Relaxed structures: F-43m InAs(110) on F-43m SiC(110)

1 cell of InAs(110) on 2 of SiC(110), with [1-10] along [001]; the film is strained by +1.1% and +1.1% in the plane and −0.7% along its normal. The learned potential PET-MAD placed the film on the substrate, for up to three pairs of terminations. DFT then relaxed up to 6 Å on each side of the interface, with the rest of the substrate held and the rest of the film rigid, and the same atoms of each slab alone.

The strained slab of F-43m InAs(110) alone (11 As and 11 In atoms), relaxed in r2SCAN+rVV10:
22
Lattice="0 4.3503 0 -6.1523 0 0 0 0 35.84" pbc="T T F"
As -2.934 0.675 7.012
In -4.212 2.85 7.737
In -1.578 0.675 9.295
As -0.064 2.85 9.404
As -3.096 0.67 11.492
In -4.627 2.845 11.546
In -1.571 0.665 13.646
As -0.051 2.841 13.646
As -3.127 0.665 15.783
In -4.647 2.84 15.783
In -1.571 0.665 17.919
As -0.051 2.841 17.919
As -3.127 0.665 20.055
In -4.647 2.84 20.055
In -1.571 0.665 22.192
As -0.051 2.841 22.192
As -3.096 0.671 24.349
In -4.628 2.846 24.294
As -0.064 2.851 26.435
In -1.578 0.676 26.545
In -4.212 2.851 28.101
As -2.935 0.675 28.828
